Relaxed point defects in BaWO4 (I41/a)

Each is one defect in a periodic cell, named by the atoms that it adds and removes. Nearby atoms may have rearranged, and its site needn't be the most stable one. Unless it was free, the lattice is the bulk crystal's, which may come from another functional.

One interstitial He atom (Ba10HeO40W10), relaxed in r2SCAN with the lattice free:
61
Lattice="-8.4396 2.8397 6.3474 8.4396 -2.8397 6.3474 2.8112 8.5132 6.3474" pbc="T T T"
W 0.011 1.425 1.574
O 0.724 2.72 2.572
O 2.123 0.115 3.742
O -2.102 2.825 3.731
W 2.824 1.428 4.729
W -2.82 1.495 4.68
Ba 5.625 -1.405 4.758
Ba 0.023 4.26 4.758
O -1.534 0.734 5.654
O 4.125 0.734 5.73
O 1.523 2.122 5.73
O -4.105 2.157 5.725
O 7.154 -0.697 6.928
O -7.134 3.555 6.921
O -1.506 3.552 6.928
O 4.113 3.573 6.914
O -4.098 4.98 6.921
O 1.533 4.979 6.92
Ba 0 1.397 7.891
Ba 5.649 1.458 7.891
W -2.802 4.27 7.921
W 2.819 4.265 7.927
Ba 0.01 7.104 7.902
O 3.528 -0.082 8.894
O 2.12 2.937 8.894
O -3.515 2.975 8.92
O -2.09 5.568 8.92
O 3.542 5.562 8.921
O 2.11 8.64 8.92
O 7.754 2.941 8.967
O 0.773 5.436 9.981
O -0.753 8.772 9.981
O 0.722 -0.11 10.081
O -0.689 2.87 10.079
O 4.926 2.966 10.081
O -4.915 5.58 10.089
O 6.343 5.561 10.097
W 0.028 4.2 11.027
Ba 2.824 1.428 11.08
W 5.632 4.258 11.086
Ba -2.821 7.118 11.084
Ba 2.84 7.09 11.084
He 0.01 7.104 11.42
O -1.257 4.961 12.001
O 1.313 3.538 12.073
O 6.926 3.549 12.091
O 4.328 4.964 12.079
O 9.973 4.98 12.091
O -4.308 9.245 12.079
O 1.321 6.431 13.338
O 6.926 6.389 13.267
O -1.301 7.777 13.338
O 4.346 7.795 13.261
Ba 2.817 4.268 14.261
W 0.01 7.104 14.341
W 5.64 7.103 14.275
Ba -2.797 9.94 14.261
O 4.917 5.807 15.268
O 0.706 8.427 15.315
O 2.116 5.807 16.444
W 2.827 7.11 17.434
